Relaxed structures: F-43m GaP(110) on P-3m1 CaMg2As2(0001)

4 cells of GaP(110) on 5 of CaMg2As2(0001), with [1-10] along [1-100]; the film is strained by −0.3% and −2.3% in the plane and +0.6% along its normal. The learned potential PET-MAD placed the film on the substrate, for up to three pairs of terminations. DFT then relaxed up to 6 Å on each side of the interface, with the rest of the substrate held and the rest of the film rigid, and the same atoms of each slab alone.

The interface (30 As, 15 Ca, 40 Ga, 30 Mg and 40 P atoms), relaxed in r2SCAN+rVV10:
155
Lattice="0 7.5092 0 -10.8386 -3.7546 0 0 0 53.76" pbc="T T F"
Mg -8.674 -2.499 7.392
Mg -6.506 1.256 7.392
Mg -2.171 1.256 7.392
Mg -4.338 5.011 7.392
Mg -0.003 5.011 7.392
As -6.505 -1.248 8.012
As -8.673 2.506 8.012
As -4.337 2.506 8.012
As -0.002 2.506 8.012
As -2.17 6.261 8.012
Ca -10.835 -3.75 9.846
Ca -8.667 0.004 9.846
Ca -4.332 0.004 9.846
Ca -6.5 3.759 9.846
Ca -2.164 3.759 9.846
As -8.671 -2.504 11.593
As -6.503 1.251 11.593
As -2.167 1.251 11.593
As -4.335 5.006 11.593
As 0 5.006 11.593
Mg -6.503 -1.252 12.412
Mg -8.671 2.503 12.412
Mg -4.335 2.503 12.412
Mg 0 2.503 12.412
Mg -2.168 6.258 12.412
Mg -8.671 -2.503 14.314
Mg -6.503 1.251 14.314
Mg -2.168 1.252 14.314
Mg -4.335 5.006 14.314
Mg 0 5.006 14.314
As -6.503 -1.252 15.132
As -8.671 2.503 15.132
As -4.335 2.503 15.132
As 0 2.503 15.132
As -2.168 6.258 15.132
Ca -8.671 0 16.913
Ca -4.335 0 16.913
Ca 0 0 16.913
Ca -6.503 3.755 16.913
Ca -2.168 3.755 16.913
As -8.671 -2.503 18.692
As -6.503 1.251 18.692
As -2.168 1.252 18.692
As -4.335 5.006 18.692
As 0 5.006 18.692
Mg -6.503 -1.252 19.511
Mg -8.671 2.503 19.511
Mg -4.335 2.503 19.511
Mg 0 2.503 19.511
Mg -2.168 6.258 19.511
Mg -8.671 -2.503 21.413
Mg -6.503 1.251 21.413
Mg -2.168 1.252 21.413
Mg -4.335 5.006 21.413
Mg 0 5.006 21.413
As -10.825 -1.271 22.238
As -6.516 -1.232 22.215
As -4.343 2.474 22.239
As -2.167 6.275 22.195
As -8.663 2.506 22.253
Ca -4.332 -0.026 23.936
Ca -2.142 3.719 23.942
Ca -0.045 0.001 23.976
Ca -6.528 3.811 23.981
Ca -8.63 0.005 24.081
As -4.292 4.985 25.343
As -0.106 4.999 25.512
As -8.371 -2.425 25.927
As -2.079 1.271 26.111
As -6.683 1.223 26.279
Mg -8.975 2.595 26.417
Mg -2.242 6.158 26.432
Mg -4.47 2.676 26.511
Mg -10.66 -1.099 26.658
Mg -5.988 -1.268 26.792
Ga -8.232 -2.623 28.691
P -3.973 -0.797 28.666
Ga -7.841 1.119 28.706
Ga -2.542 1.096 28.683
P -9.403 -0.654 28.798
P -9.367 2.908 28.83
P -3.912 2.959 28.882
Ga -2.772 4.858 29.281
P -1.143 1.086 30.63
P -6.621 4.87 30.577
Ga -5.176 -0.817 30.735
P -6.549 1.059 30.676
Ga -10.6 -0.781 30.756
Ga -10.591 2.983 30.777
Ga -5.266 2.984 30.766
P -1.123 4.865 30.841
Ga -7.876 -2.652 32.603
Ga -7.897 1.078 32.629
Ga -2.469 1.101 32.605
P -9.279 -0.795 32.679
P -3.863 -0.773 32.667
P -9.252 2.976 32.681
P -3.885 2.965 32.664
Ga -2.528 4.846 32.717
Ga -10.617 -0.785 34.59
Ga -5.198 -0.785 34.59
P -6.574 1.092 34.59
P -1.155 1.092 34.59
Ga -10.617 2.969 34.59
Ga -5.198 2.969 34.59
P -6.574 4.847 34.59
P -1.155 4.847 34.59
Ga -7.908 -2.663 36.523
P -9.283 -0.785 36.523
P -3.864 -0.785 36.523
Ga -7.908 1.092 36.523
Ga -2.488 1.092 36.523
P -9.283 2.97 36.523
P -3.864 2.97 36.523
Ga -2.488 4.847 36.523
Ga -10.617 -0.785 38.456
Ga -5.198 -0.785 38.456
P -6.574 1.092 38.457
P -1.155 1.092 38.457
Ga -10.617 2.969 38.456
Ga -5.198 2.969 38.456
P -6.574 4.847 38.457
P -1.155 4.847 38.457
Ga -7.908 -2.663 40.39
P -9.283 -0.785 40.39
P -3.864 -0.785 40.39
Ga -7.908 1.092 40.39
Ga -2.488 1.092 40.39
P -9.283 2.97 40.39
P -3.864 2.97 40.39
Ga -2.488 4.847 40.39
Ga -10.634 -0.786 42.294
Ga -5.215 -0.786 42.294
P -6.599 1.092 42.337
P -1.179 1.092 42.337
Ga -10.634 2.969 42.294
Ga -5.215 2.969 42.294
P -6.599 4.846 42.337
P -1.179 4.846 42.337
P -9.284 -0.788 44.228
P -3.865 -0.788 44.228
P -9.284 2.966 44.228
P -3.865 2.966 44.228
Ga -7.904 -2.665 44.329
Ga -7.904 1.089 44.329
Ga -2.485 1.089 44.329
Ga -2.485 4.844 44.329
Ga -5.581 -0.791 45.781
Ga -5.581 2.964 45.781
Ga -0.161 2.964 45.781
Ga -0.161 6.718 45.781
P -6.739 1.086 46.401
P -1.32 1.086 46.401
P -6.739 4.84 46.401
P -1.32 4.84 46.401

The strained slab of F-43m GaP(110) alone (40 Ga and 40 P atoms), relaxed in r2SCAN+rVV10:
80
Lattice="0 7.5092 0 -10.8386 -3.7546 0 0 0 32" pbc="T T F"
P -9.454 -0.79 7.092
P -4.033 -0.791 7.092
P -9.454 2.964 7.091
P -4.035 2.965 7.09
Ga -8.296 -2.667 7.708
Ga -8.295 1.088 7.708
Ga -2.877 1.088 7.707
Ga -2.875 4.842 7.707
Ga -10.618 -0.788 9.161
Ga -5.198 -0.788 9.162
Ga -10.619 2.968 9.161
Ga -5.198 2.968 9.161
P -6.578 1.09 9.258
P -1.16 1.091 9.257
P -6.578 4.845 9.257
P -1.159 4.845 9.257
Ga -7.925 -2.662 11.194
P -9.31 -0.784 11.151
P -3.889 -0.785 11.152
Ga -7.925 1.093 11.194
Ga -2.506 1.093 11.194
P -9.31 2.971 11.151
P -3.889 2.97 11.152
Ga -2.505 4.847 11.194
Ga -10.619 -0.784 13.099
Ga -5.199 -0.784 13.099
P -6.575 1.094 13.1
P -1.156 1.094 13.1
Ga -10.619 2.971 13.099
Ga -5.199 2.971 13.099
P -6.575 4.848 13.1
P -1.156 4.848 13.1
Ga -7.909 -2.661 15.033
P -9.285 -0.784 15.033
P -3.866 -0.784 15.033
Ga -7.909 1.093 15.033
Ga -2.49 1.093 15.033
P -9.285 2.971 15.033
P -3.866 2.971 15.033
Ga -2.49 4.848 15.033
Ga -10.619 -0.784 16.966
Ga -5.199 -0.784 16.966
P -6.575 1.094 16.966
P -1.156 1.094 16.966
Ga -10.619 2.971 16.966
Ga -5.199 2.971 16.966
P -6.575 4.848 16.966
P -1.156 4.848 16.966
Ga -7.909 -2.661 18.899
P -9.285 -0.784 18.899
P -3.866 -0.784 18.899
Ga -7.909 1.093 18.899
Ga -2.49 1.093 18.899
P -9.285 2.971 18.899
P -3.866 2.971 18.899
Ga -2.49 4.848 18.899
Ga -10.636 -0.784 20.803
Ga -5.217 -0.784 20.803
P -6.6 1.093 20.846
P -1.181 1.093 20.846
Ga -10.636 2.97 20.803
Ga -5.217 2.97 20.803
P -6.6 4.848 20.846
P -1.181 4.848 20.846
P -9.286 -0.787 22.737
P -3.867 -0.787 22.737
P -9.286 2.968 22.737
P -3.867 2.968 22.737
Ga -7.906 -2.664 22.838
Ga -7.906 1.091 22.838
Ga -2.486 1.091 22.838
Ga -2.486 4.845 22.838
Ga -5.582 -0.789 24.291
Ga -5.582 2.965 24.291
Ga -0.163 2.965 24.291
Ga -0.163 6.72 24.291
P -6.741 1.087 24.91
P -1.322 1.087 24.91
P -6.741 4.842 24.91
P -1.322 4.842 24.91
